Relaxed structures from a DFT study of these cases:
- the reaction AcOH → OAc* + H* (by O-H scission; AcOH = acetic acid) on amorphous Ta2O5 with 4.7 OH per nm²
- the reaction OH* + AcOH → OAc* + H2O (AcOH = acetic acid) on amorphous Ta2O5 with 4.7 OH per nm²
- acetic acid adsorbed on amorphous Ta2O5 with 4.7 OH per nm²

They can include metastable forms and reference structures, such as a clean host or a free molecule. Learned potentials proposed many of the starting structures, and made any amorphous part.

A slab (C2H16O68Ta24), relaxed in r2SCAN+rVV10 with the first 49 atoms held:
110
Lattice="11.1278 0 0 -0.443 11.4116 0 0 0 30" pbc="T T F"
H 3.724 9.519 6
H 2.882 7.387 6.176
O 2.842 9.295 6.318
O 2.924 6.495 6.567
H 0.595 9.244 6.573
H 1.854 0.684 7.546
O 0.745 9.534 7.479
H 6.773 5.905 7.679
O 9.882 7.999 7.74
O 7.698 6.181 7.752
O 4.599 10.292 7.785
O 2.536 0.328 8.125
O 4.84 5.154 8.054
Ta 2.679 9.712 8.248
Ta 3.183 6.081 8.387
O 7.596 0.341 8.471
O 9.711 10.951 8.577
H 5.228 4.592 8.747
O 1.61 5.16 8.701
O 10.525 2.332 8.774
O 10.202 5.142 8.752
Ta 9.133 6.652 8.841
O 3.209 7.957 8.753
Ta 5.841 0.005 9.033
O 1.934 2.64 8.963
Ta 10.502 9.309 9.037
O 4.866 1.625 9.154
Ta 9.224 1.087 9.33
Ta 0.372 3.85 9.551
O 7.918 2.576 9.663
O 1.227 9.526 9.707
Ta 3.028 1.444 9.814
O 8.508 8.423 9.819
O 3.427 10.754 9.916
O -0.254 7.551 10.128
O 3.652 5.792 10.381
O 8.093 5.994 10.474
O 5.946 4.169 10.618
O 5.814 10.594 10.649
Ta 7.89 4.029 10.814
O 9.86 3.814 10.904
O 9.649 0.663 11.041
O 5.704 8.032 10.97
O 10.435 9.963 11.014
O 1.763 1.004 11.234
O 3.557 2.826 11.165
O 1.224 3.877 11.188
Ta 7.494 7.897 11.373
O 2.809 8.551 11.393
Ta 0.822 8.437 11.549
Ta 4.328 4.611 11.552
Ta 4.344 9.572 11.661
Ta 0.25 -0.001 12.203
O -0.057 2.028 12.531
O 1.293 6.771 12.462
O 7.739 9.401 12.473
O 8.008 3.532 12.592
Ta 1.965 2.7 12.695
O 1.004 9.982 12.707
O 3.71 11.147 12.658
O 10.274 8.094 12.773
O 2.922 4.604 12.941
O 5.386 5.479 12.908
Ta 10.048 3.586 12.963
O 9.988 5.435 12.976
O 7.722 6.824 13.013
O 4.812 8.922 13.36
O 3.599 2.296 13.639
O 1.616 0.885 13.709
O 9.773 11.089 13.719
O 0.784 3.904 13.813
Ta 1.728 5.802 14.032
Ta 9.681 6.986 14.105
Ta 8.272 10.123 14.159
O 6.863 11.348 14.249
Ta 3.448 0.455 14.264
Ta 6.525 5.914 14.326
O 3.02 7.1 14.48
O 9.421 3.137 14.74
O 0.167 6.558 14.98
O 8.695 8.446 14.996
O 2.963 10.056 15.051
O 8.376 5.657 15.156
Ta 4.058 8.536 15.173
O 6.339 4.259 15.308
O 5.681 7.17 15.293
O 5.029 0.79 15.41
O 2.386 4.83 15.743
H 10.944 0.578 15.861
Ta 8.091 3.768 15.9
H 3.334 4.796 15.902
O 5.58 9.668 16.033
Ta 6.673 0.33 16.084
O 2.585 1.354 16.086
O 8.135 10.719 16.19
O 7.501 2.021 16.346
H 1.755 3.652 16.301
C 1.458 1.683 16.502
H 6.177 9.061 16.485
O 1.112 2.907 16.705
C 0.407 0.667 16.778
H 8.456 10.163 16.904
O 3.562 8.016 16.968
H 0.413 11.111 16.992
H 3.101 7.204 17.19
H 10.867 0.99 17.574
O 8.644 4.302 17.623
O 6.42 0.051 17.968
H 8.923 3.742 18.351
H 5.459 10.761 18.369

A slab (C2H16O68Ta24), relaxed in r2SCAN+rVV10 with the first 49 atoms held:
110
Lattice="11.1278 0 0 -0.443 11.4116 0 0 0 30" pbc="T T F"
H 3.724 9.519 6
H 2.882 7.387 6.176
O 2.842 9.295 6.318
O 2.924 6.495 6.567
H 0.595 9.244 6.573
H 1.854 0.684 7.546
O 0.745 9.534 7.479
H 6.773 5.905 7.679
O 9.882 7.999 7.74
O 7.698 6.181 7.752
O 4.599 10.292 7.785
O 2.536 0.328 8.125
O 4.84 5.154 8.054
Ta 2.679 9.712 8.248
Ta 3.183 6.081 8.387
O 7.596 0.341 8.471
O 9.711 10.951 8.577
H 5.228 4.592 8.747
O 1.61 5.16 8.701
O 10.525 2.332 8.774
O 10.202 5.142 8.752
Ta 9.133 6.652 8.841
O 3.209 7.957 8.753
Ta 5.841 0.005 9.033
O 1.934 2.64 8.963
Ta 10.502 9.309 9.037
O 4.866 1.625 9.154
Ta 9.224 1.087 9.33
Ta 0.372 3.85 9.551
O 7.918 2.576 9.663
O 1.227 9.526 9.707
Ta 3.028 1.444 9.814
O 8.508 8.423 9.819
O 3.427 10.754 9.916
O -0.254 7.551 10.128
O 3.652 5.792 10.381
O 8.093 5.994 10.474
O 5.946 4.169 10.618
O 5.814 10.594 10.649
Ta 7.89 4.029 10.814
O 9.86 3.814 10.904
O 9.649 0.663 11.041
O 5.704 8.032 10.97
O 10.435 9.963 11.014
O 1.763 1.004 11.234
O 3.557 2.826 11.165
O 1.224 3.877 11.188
Ta 7.494 7.897 11.373
O 2.809 8.551 11.393
Ta 4.345 4.616 11.548
Ta 0.812 8.47 11.526
Ta 4.382 9.512 11.609
Ta 0.232 0.017 12.216
O 1.258 6.716 12.329
O 7.733 9.406 12.463
O 3.798 11.213 12.517
O -0.058 2.034 12.585
O 7.973 3.507 12.571
Ta 1.934 2.722 12.714
O 1.016 10.006 12.695
O 10.304 8.082 12.78
O 5.392 5.543 12.86
Ta 9.976 3.575 13.042
O 2.937 4.599 12.957
O 9.962 5.428 13.014
O 7.74 6.837 13.007
O 4.796 8.961 13.338
O 3.54 2.313 13.731
O 9.732 11.105 13.705
O 1.634 0.868 13.757
O 0.795 3.925 13.841
Ta 1.695 5.855 13.894
Ta 3.497 0.382 14.083
Ta 9.667 6.996 14.122
Ta 8.214 10.165 14.161
O 6.747 11.336 14.226
Ta 6.516 5.927 14.328
O 2.971 7.143 14.35
O 9.309 3.217 14.738
O 0.196 6.575 14.944
O 8.68 8.495 14.968
O 2.918 10.071 14.998
O 6.327 4.262 15.19
O 8.349 5.731 15.218
Ta 4.015 8.533 15.158
O 5.612 7.185 15.263
O 4.85 0.8 15.441
H 3.266 4.226 15.522
O 2.597 4.892 15.733
H -0.06 1.718 15.799
O 5.491 9.689 16.036
Ta 6.574 0.393 16.054
Ta 8.017 3.873 16.109
O 8.038 10.779 16.167
O 7.373 2.063 16.272
H 1.918 4.475 16.358
H 6.124 9.098 16.462
C 0.085 1.913 16.866
O 3.437 7.967 16.886
H 8.394 10.293 16.915
H 1.11 1.668 17.137
C 10.933 3.365 17.119
H 3.146 7.089 17.144
O 0.694 4.207 17.219
O 9.681 3.702 17.259
H 10.506 1.285 17.407
O 7.355 4.592 17.746
O 6.34 0.104 17.932
H 5.45 10.765 18.328
H 7.894 4.709 18.53

A slab (C2H16O68Ta24), relaxed in r2SCAN+rVV10 with the first 49 atoms held:
110
Lattice="11.1278 0 0 -0.443 11.4116 0 0 0 30" pbc="T T F"
H 3.724 9.519 6
H 2.882 7.387 6.176
O 2.842 9.295 6.318
O 2.924 6.495 6.567
H 0.595 9.244 6.573
H 1.854 0.684 7.546
O 0.745 9.534 7.479
H 6.773 5.905 7.679
O 9.882 7.999 7.74
O 7.698 6.181 7.752
O 4.599 10.292 7.785
O 2.536 0.328 8.125
O 4.84 5.154 8.054
Ta 2.679 9.712 8.248
Ta 3.183 6.081 8.387
O 7.596 0.341 8.471
O 9.711 10.951 8.577
H 5.228 4.592 8.747
O 1.61 5.16 8.701
O 10.525 2.332 8.774
O 10.202 5.142 8.752
Ta 9.133 6.652 8.841
O 3.209 7.957 8.753
Ta 5.841 0.005 9.033
O 1.934 2.64 8.963
Ta 10.502 9.309 9.037
O 4.866 1.625 9.154
Ta 9.224 1.087 9.33
Ta 0.372 3.85 9.551
O 7.918 2.576 9.663
O 1.227 9.526 9.707
Ta 3.028 1.444 9.814
O 8.508 8.423 9.819
O 3.427 10.754 9.916
O -0.254 7.551 10.128
O 3.652 5.792 10.381
O 8.093 5.994 10.474
O 5.946 4.169 10.618
O 5.814 10.594 10.649
Ta 7.89 4.029 10.814
O 9.86 3.814 10.904
O 9.649 0.663 11.041
O 5.704 8.032 10.97
O 10.435 9.963 11.014
O 1.763 1.004 11.234
O 3.557 2.826 11.165
O 1.224 3.877 11.188
Ta 7.494 7.897 11.373
O 2.809 8.551 11.393
Ta 0.807 8.438 11.545
Ta 4.331 4.608 11.554
Ta 4.375 9.522 11.612
Ta -0.214 11.409 12.217
O 1.235 6.77 12.423
O -0.048 2.027 12.547
O 7.712 9.406 12.465
O 3.753 11.196 12.522
O 8.008 3.523 12.587
Ta 1.951 2.705 12.715
O 10.221 8.099 12.716
O 0.995 9.991 12.717
O 5.39 5.465 12.91
Ta 10.051 3.6 12.956
O 2.928 4.591 12.975
O 9.983 5.438 12.967
O 7.703 6.822 12.994
O 4.847 9.017 13.347
O 3.562 2.269 13.66
O 9.699 11.112 13.699
O 1.601 0.87 13.768
O 0.785 3.918 13.829
Ta 1.757 5.842 14.006
Ta 3.449 0.357 14.095
Ta 9.664 7.008 14.08
O 3.107 7.123 14.235
Ta 8.203 10.137 14.168
O 6.679 11.258 14.236
Ta 6.505 5.942 14.344
O 9.396 3.129 14.721
O 0.163 6.655 14.917
O 8.679 8.476 14.966
O 2.879 10.029 14.968
O 8.372 5.655 15.116
Ta 4.035 8.525 15.131
O 5.702 7.278 15.236
O 6.299 4.358 15.4
O 4.794 0.789 15.454
H 11.025 1.059 15.846
Ta 8.07 3.755 15.876
O 2.215 5.25 15.886
Ta 6.507 0.326 16.036
O 7.333 2.017 16.197
H 2.329 3.573 16.184
O 5.338 9.742 16.224
O 8.018 10.748 16.159
O 2.007 2.635 16.341
H 1.44 5.175 16.467
C 0.788 2.685 16.843
H 3.075 6.886 16.806
O 3.415 7.798 16.778
C 0.105 1.361 16.877
H 8.28 10.178 16.886
H 5.497 9.405 17.114
O 0.277 3.738 17.225
H 0.765 0.607 17.307
H 10.301 1.419 17.433
H 9.772 3.983 17.628
O 8.785 4.098 17.56
O 6.44 0.08 17.962
H 6.836 0.721 18.557

A slab (C2H16O68Ta24), relaxed in r2SCAN+rVV10 with the first 49 atoms held:
110
Lattice="11.1278 0 0 -0.443 11.4116 0 0 0 30" pbc="T T F"
H 3.724 9.519 6
H 2.882 7.387 6.176
O 2.842 9.295 6.318
O 2.924 6.495 6.567
H 0.595 9.244 6.573
H 1.854 0.684 7.546
O 0.745 9.534 7.479
H 6.773 5.905 7.679
O 9.882 7.999 7.74
O 7.698 6.181 7.752
O 4.599 10.292 7.785
O 2.536 0.328 8.125
O 4.84 5.154 8.054
Ta 2.679 9.712 8.248
Ta 3.183 6.081 8.387
O 7.596 0.341 8.471
O 9.711 10.951 8.577
H 5.228 4.592 8.747
O 1.61 5.16 8.701
O 10.525 2.332 8.774
O 10.202 5.142 8.752
Ta 9.133 6.652 8.841
O 3.209 7.957 8.753
Ta 5.841 0.005 9.033
O 1.934 2.64 8.963
Ta 10.502 9.309 9.037
O 4.866 1.625 9.154
Ta 9.224 1.087 9.33
Ta 0.372 3.85 9.551
O 7.918 2.576 9.663
O 1.227 9.526 9.707
Ta 3.028 1.444 9.814
O 8.508 8.423 9.819
O 3.427 10.754 9.916
O -0.254 7.551 10.128
O 3.652 5.792 10.381
O 8.093 5.994 10.474
O 5.946 4.169 10.618
O 5.814 10.594 10.649
Ta 7.89 4.029 10.814
O 9.86 3.814 10.904
O 9.649 0.663 11.041
O 5.704 8.032 10.97
O 10.435 9.963 11.014
O 1.763 1.004 11.234
O 3.557 2.826 11.165
O 1.224 3.877 11.188
Ta 7.494 7.897 11.373
O 2.809 8.551 11.393
Ta 0.808 8.439 11.543
Ta 4.333 4.61 11.555
Ta 4.377 9.515 11.614
Ta -0.212 11.408 12.218
O 1.227 6.769 12.416
O 7.711 9.414 12.458
O 3.755 11.194 12.529
O -0.043 2.028 12.552
O 8.013 3.521 12.586
Ta 1.955 2.706 12.715
O 10.211 8.103 12.711
O 0.994 9.988 12.722
O 5.389 5.466 12.914
Ta 10.054 3.605 12.955
O 2.929 4.586 12.973
O 9.978 5.443 12.974
O 7.694 6.829 12.996
O 4.826 8.994 13.34
O 3.572 2.27 13.667
O 9.702 11.117 13.701
O 1.613 0.868 13.768
O 0.79 3.92 13.826
Ta 1.757 5.845 13.999
Ta 3.462 0.366 14.099
Ta 9.66 7.019 14.081
O 3.121 7.106 14.211
Ta 8.195 10.152 14.156
O 6.697 11.283 14.244
Ta 6.498 5.946 14.351
O 9.408 3.15 14.725
O 0.163 6.672 14.911
O 8.661 8.486 14.964
O 2.891 10.042 15.003
O 8.366 5.674 15.119
Ta 4.012 8.521 15.142
O 5.693 7.27 15.27
O 6.306 4.36 15.4
O 4.815 0.774 15.468
H 11.044 1.048 15.853
Ta 8.084 3.774 15.883
O 2.205 5.259 15.884
Ta 6.528 0.353 16.066
O 5.41 9.688 16.139
O 7.363 2.032 16.194
H 2.348 3.567 16.181
O 8.004 10.749 16.173
O 2.03 2.63 16.336
H 1.427 5.157 16.458
H 6.078 9.092 16.499
C 0.812 2.674 16.844
H 2.997 6.861 16.76
O 3.343 7.773 16.754
C 0.138 1.345 16.882
H 8.376 10.273 16.919
O 0.297 3.724 17.225
H 0.809 0.593 17.298
H 10.342 1.398 17.454
H 9.786 3.997 17.638
O 8.805 4.136 17.557
O 6.364 0.161 17.963
H 5.495 10.856 18.437

A slab (C2H16O68Ta24), relaxed in r2SCAN+rVV10 with the first 49 atoms held:
110
Lattice="11.1278 0 0 -0.443 11.4116 0 0 0 30" pbc="T T F"
H 3.724 9.519 6
H 2.882 7.387 6.176
O 2.842 9.295 6.318
O 2.924 6.495 6.567
H 0.595 9.244 6.573
H 1.854 0.684 7.546
O 0.745 9.534 7.479
H 6.773 5.905 7.679
O 9.882 7.999 7.74
O 7.698 6.181 7.752
O 4.599 10.292 7.785
O 2.536 0.328 8.125
O 4.84 5.154 8.054
Ta 2.679 9.712 8.248
Ta 3.183 6.081 8.387
O 7.596 0.341 8.471
O 9.711 10.951 8.577
H 5.228 4.592 8.747
O 1.61 5.16 8.701
O 10.525 2.332 8.774
O 10.202 5.142 8.752
Ta 9.133 6.652 8.841
O 3.209 7.957 8.753
Ta 5.841 0.005 9.033
O 1.934 2.64 8.963
Ta 10.502 9.309 9.037
O 4.866 1.625 9.154
Ta 9.224 1.087 9.33
Ta 0.372 3.85 9.551
O 7.918 2.576 9.663
O 1.227 9.526 9.707
Ta 3.028 1.444 9.814
O 8.508 8.423 9.819
O 3.427 10.754 9.916
O -0.254 7.551 10.128
O 3.652 5.792 10.381
O 8.093 5.994 10.474
O 5.946 4.169 10.618
O 5.814 10.594 10.649
Ta 7.89 4.029 10.814
O 9.86 3.814 10.904
O 9.649 0.663 11.041
O 5.704 8.032 10.97
O 10.435 9.963 11.014
O 1.763 1.004 11.234
O 3.557 2.826 11.165
O 1.224 3.877 11.188
Ta 7.494 7.897 11.373
O 2.809 8.551 11.393
Ta 4.345 4.615 11.546
Ta 0.81 8.475 11.523
Ta 4.381 9.513 11.609
Ta 0.231 0.019 12.219
O 1.25 6.715 12.322
O 7.729 9.402 12.467
O 3.799 11.206 12.528
O -0.064 2.031 12.588
O 7.962 3.494 12.566
Ta 1.924 2.722 12.714
O 1.013 10.002 12.698
O 10.3 8.077 12.778
O 5.39 5.549 12.856
O 2.939 4.6 12.963
O 9.933 5.413 13.029
O 7.737 6.837 13.01
Ta 9.956 3.555 13.07
O 4.795 8.949 13.339
O 1.638 0.865 13.747
O 3.538 2.317 13.733
O 9.728 11.095 13.7
O 0.787 3.933 13.828
Ta 1.689 5.852 13.88
Ta 3.498 0.392 14.089
Ta 9.657 6.991 14.114
Ta 8.212 10.163 14.167
O 6.741 11.33 14.234
Ta 6.516 5.928 14.323
O 2.961 7.14 14.355
O 9.268 3.207 14.746
O 0.184 6.555 14.948
O 8.678 8.491 14.97
O 2.922 10.074 15.01
O 6.337 4.242 15.152
O 8.331 5.748 15.249
Ta 4.013 8.538 15.151
O 5.6 7.165 15.273
O 4.86 0.811 15.444
H 3.223 4.238 15.514
O 2.555 4.893 15.765
O 5.485 9.685 16.039
Ta 6.58 0.396 16.063
Ta 7.986 3.886 16.15
O 8.029 10.778 16.17
O 7.393 2.061 16.313
H 1.848 4.399 16.313
H 6.127 9.098 16.457
O 3.44 7.933 16.884
H 8.44 10.37 16.935
O 0.649 3.751 16.965
H 3.24 7.008 17.056
O 9.613 4.063 17.272
C 10.848 4.469 17.326
H 10.239 6.499 17.625
H 0.88 6.248 17.678
O 7.133 4.512 17.761
O 6.32 0.101 17.936
H 6.179 4.509 17.865
C -0.089 5.827 17.933
H 5.425 10.762 18.326
H -0.158 5.712 19.018

A slab (C2H16O68Ta24), relaxed in r2SCAN+rVV10 with the first 49 atoms held:
110
Lattice="11.1278 0 0 -0.443 11.4116 0 0 0 30" pbc="T T F"
H 3.724 9.519 6
H 2.882 7.387 6.176
O 2.842 9.295 6.318
O 2.924 6.495 6.567
H 0.595 9.244 6.573
H 1.854 0.684 7.546
O 0.745 9.534 7.479
H 6.773 5.905 7.679
O 9.882 7.999 7.74
O 7.698 6.181 7.752
O 4.599 10.292 7.785
O 2.536 0.328 8.125
O 4.84 5.154 8.054
Ta 2.679 9.712 8.248
Ta 3.183 6.081 8.387
O 7.596 0.341 8.471
O 9.711 10.951 8.577
H 5.228 4.592 8.747
O 1.61 5.16 8.701
O 10.525 2.332 8.774
O 10.202 5.142 8.752
Ta 9.133 6.652 8.841
O 3.209 7.957 8.753
Ta 5.841 0.005 9.033
O 1.934 2.64 8.963
Ta 10.502 9.309 9.037
O 4.866 1.625 9.154
Ta 9.224 1.087 9.33
Ta 0.372 3.85 9.551
O 7.918 2.576 9.663
O 1.227 9.526 9.707
Ta 3.028 1.444 9.814
O 8.508 8.423 9.819
O 3.427 10.754 9.916
O -0.254 7.551 10.128
O 3.652 5.792 10.381
O 8.093 5.994 10.474
O 5.946 4.169 10.618
O 5.814 10.594 10.649
Ta 7.89 4.029 10.814
O 9.86 3.814 10.904
O 9.649 0.663 11.041
O 5.704 8.032 10.97
O 10.435 9.963 11.014
O 1.763 1.004 11.234
O 3.557 2.826 11.165
O 1.224 3.877 11.188
Ta 7.494 7.897 11.373
O 2.809 8.551 11.393
Ta 4.324 4.612 11.551
Ta 0.813 8.409 11.555
Ta 4.351 9.563 11.641
Ta -0.19 11.397 12.207
O 1.247 6.75 12.418
O -0.056 2.028 12.534
O 7.73 9.394 12.48
O 8.007 3.52 12.59
O 3.727 11.17 12.63
Ta 1.945 2.706 12.699
O 10.223 8.088 12.741
O 0.981 9.957 12.731
O 2.912 4.609 12.934
O 5.381 5.487 12.896
Ta 10.04 3.578 12.965
O 9.981 5.421 12.987
O 7.711 6.811 13.007
O 4.87 8.995 13.364
O 1.624 0.87 13.679
O 3.554 2.323 13.719
O 9.747 11.107 13.712
O 0.786 3.899 13.831
Ta 1.749 5.811 14.046
Ta 9.673 6.986 14.093
Ta 3.464 0.454 14.223
Ta 8.27 10.114 14.172
Ta 6.518 5.91 14.318
O 2.996 7.211 14.311
O 6.789 11.284 14.262
O 9.4 3.117 14.74
O 0.166 6.612 14.954
O 8.699 8.447 14.995
O 2.902 10.03 15.018
Ta 4.068 8.519 15.125
O 8.362 5.646 15.167
O 5.675 7.195 15.247
O 6.323 4.236 15.266
O 4.965 0.824 15.439
O 2.451 5.111 15.735
Ta 8.049 3.729 15.884
H 2.574 4.182 15.945
H 1.476 10.133 15.883
Ta 6.622 0.291 16.073
O 2.35 0.963 16.127
O 5.434 9.733 16.198
O 8.125 10.729 16.176
H 10.589 1.292 16.417
O 7.445 1.997 16.364
O 0.686 10.515 16.368
C 1.331 0.385 16.531
O 3.517 7.892 16.862
H 8.388 10.129 16.879
H 3.202 6.984 16.966
H 5.5 9.419 17.11
C 0.221 1.121 17.188
H 0.568 2.081 17.558
O 8.652 4.235 17.607
H 8.976 5.113 17.824
H 10.89 0.529 17.977
O 6.064 11.402 17.998
H 6.866 0.642 18.605

A slab (H12O66Ta24), relaxed in r2SCAN+rVV10 with the first 49 atoms held:
102
Lattice="11.1278 0 0 -0.443 11.4116 0 0 0 30" pbc="T T F"
H 3.724 9.519 6
H 2.882 7.387 6.176
O 2.842 9.295 6.318
O 2.924 6.495 6.567
H 0.595 9.244 6.573
H 1.854 0.684 7.546
O 0.745 9.534 7.479
H 6.773 5.905 7.679
O 9.882 7.999 7.74
O 7.698 6.181 7.752
O 4.599 10.292 7.785
O 2.536 0.328 8.125
O 4.84 5.154 8.054
Ta 2.679 9.712 8.248
Ta 3.183 6.081 8.387
O 7.596 0.341 8.471
O 9.711 10.951 8.577
H 5.228 4.592 8.747
O 1.61 5.16 8.701
O 10.525 2.332 8.774
O 10.202 5.142 8.752
Ta 9.133 6.652 8.841
O 3.209 7.957 8.753
Ta 5.841 0.005 9.033
O 1.934 2.64 8.963
Ta 10.502 9.309 9.037
O 4.866 1.625 9.154
Ta 9.224 1.087 9.33
Ta 0.372 3.85 9.551
O 7.918 2.576 9.663
O 1.227 9.526 9.707
Ta 3.028 1.444 9.814
O 8.508 8.423 9.819
O 3.427 10.754 9.916
O -0.254 7.551 10.128
O 3.652 5.792 10.381
O 8.093 5.994 10.474
O 5.946 4.169 10.618
O 5.814 10.594 10.649
Ta 7.89 4.029 10.814
O 9.86 3.814 10.904
O 9.649 0.663 11.041
O 5.704 8.032 10.97
O 10.435 9.963 11.014
O 1.763 1.004 11.234
O 3.557 2.826 11.165
O 1.224 3.877 11.188
Ta 7.494 7.897 11.373
O 2.809 8.551 11.393
Ta 0.819 8.412 11.546
Ta 4.325 4.612 11.551
Ta 4.375 9.522 11.608
Ta -0.199 11.398 12.213
O 1.229 6.726 12.37
O 7.719 9.408 12.463
O 3.765 11.228 12.503
O -0.049 2.026 12.56
O 8.002 3.508 12.585
Ta 1.94 2.724 12.714
O 10.238 8.096 12.749
O 1.005 9.98 12.715
O 2.917 4.61 12.944
O 5.373 5.518 12.889
Ta 10.037 3.59 12.976
O 9.938 5.436 13.002
O 7.702 6.837 13.008
O 4.826 9.031 13.343
O 3.553 2.317 13.716
O 9.717 11.103 13.697
O 1.632 0.877 13.757
O 0.774 3.932 13.811
Ta 1.742 5.849 14.022
Ta 3.481 0.395 14.076
Ta 9.663 7.011 14.1
O 2.968 7.284 14.197
Ta 8.21 10.155 14.159
O 6.725 11.313 14.239
Ta 6.478 5.973 14.327
O 9.395 3.182 14.752
O 0.17 6.62 14.943
O 8.659 8.483 14.97
O 2.891 10.118 15.036
Ta 3.973 8.567 15.135
O 8.324 5.697 15.17
O 5.623 7.262 15.247
O 6.269 4.32 15.288
O 4.846 0.812 15.451
O 2.499 5.165 15.694
H 3.098 4.42 15.795
Ta 8.019 3.797 15.873
Ta 6.541 0.355 16.057
O 5.424 9.72 16.126
O 7.372 2.055 16.236
O 8.013 10.758 16.171
H 6.075 9.114 16.502
H 3.058 6.908 16.822
O 3.375 7.825 16.784
H 8.408 10.303 16.919
O 8.537 4.253 17.626
O 6.376 0.183 17.964
H 8.564 3.669 18.387
H 5.501 10.874 18.427

A slab (H12O66Ta24), relaxed in r2SCAN+rVV10 with the first 49 atoms held:
102
Lattice="11.1278 0 0 -0.443 11.4116 0 0 0 30" pbc="T T F"
H 3.724 9.519 6
H 2.882 7.387 6.176
O 2.842 9.295 6.318
O 2.924 6.495 6.567
H 0.595 9.244 6.573
H 1.854 0.684 7.546
O 0.745 9.534 7.479
H 6.773 5.905 7.679
O 9.882 7.999 7.74
O 7.698 6.181 7.752
O 4.599 10.291 7.785
O 2.536 0.328 8.125
O 4.84 5.154 8.054
Ta 2.679 9.712 8.248
Ta 3.183 6.081 8.387
O 7.596 0.341 8.471
O 9.711 10.951 8.577
H 5.228 4.593 8.747
O 1.61 5.16 8.701
O 10.525 2.332 8.774
O 10.202 5.142 8.752
Ta 9.133 6.652 8.841
O 3.209 7.957 8.753
Ta 5.841 0.005 9.033
O 1.934 2.64 8.963
Ta 10.502 9.309 9.037
O 4.866 1.625 9.154
Ta 9.224 1.087 9.33
Ta 0.371 3.85 9.551
O 7.918 2.576 9.663
O 1.227 9.525 9.707
Ta 3.028 1.444 9.814
O 8.508 8.423 9.819
O 3.427 10.754 9.916
O -0.254 7.551 10.129
O 3.652 5.793 10.381
O 8.093 5.995 10.474
O 5.946 4.169 10.618
O 5.814 10.594 10.649
Ta 7.89 4.029 10.814
O 9.86 3.814 10.904
O 9.649 0.663 11.041
O 5.704 8.032 10.97
O 10.435 9.963 11.014
O 1.763 1.004 11.234
O 3.557 2.826 11.165
O 1.224 3.877 11.188
Ta 7.494 7.897 11.373
O 2.809 8.551 11.393
Ta 4.313 4.604 11.553
Ta 0.813 8.407 11.568
Ta 4.362 9.525 11.557
Ta -0.204 11.389 12.225
O 1.326 6.792 12.498
O 7.67 9.398 12.492
O 3.814 11.214 12.503
O -0.048 2.019 12.588
O 7.997 3.513 12.584
Ta 1.93 2.742 12.72
O 10.253 8.064 12.748
O 1.023 9.977 12.706
O 2.895 4.654 12.923
O 5.389 5.472 12.895
Ta 10.02 3.592 12.981
O 9.924 5.429 13.013
O 7.697 6.839 13.031
O 4.803 8.951 13.287
O 3.568 2.372 13.708
O 9.727 10.999 13.667
O 1.684 0.882 13.756
O 0.758 3.946 13.811
Ta 3.554 0.449 14.063
Ta 1.75 5.84 14.134
Ta 9.639 7.024 14.122
O 7.414 0.277 14.172
Ta 8.143 10.192 14.188
Ta 6.5 5.895 14.333
O 2.865 7.354 14.638
O 9.369 3.164 14.766
O 0.129 6.544 14.992
O 8.717 8.513 15.002
Ta 4.136 8.625 15.084
O 3.061 10.182 15.051
O 8.336 5.699 15.203
O 5 0.901 15.324
O 6.34 4.233 15.28
O 5.562 7.105 15.284
O 6.106 9.68 15.385
H 3.192 4.173 15.601
O 2.595 4.927 15.601
Ta 6.682 0.441 15.984
Ta 8.078 3.783 15.954
H 6.424 9.167 16.14
O 8.218 10.969 16.153
O 7.405 2.105 16.545
H 8.53 10.449 16.898
O 4.2 8.658 17.052
H 4.393 7.844 17.526
O 8.713 4.357 17.635
O 5.702 11.07 17.626
H 5.15 10.274 17.724
H 9.2 5.163 17.823
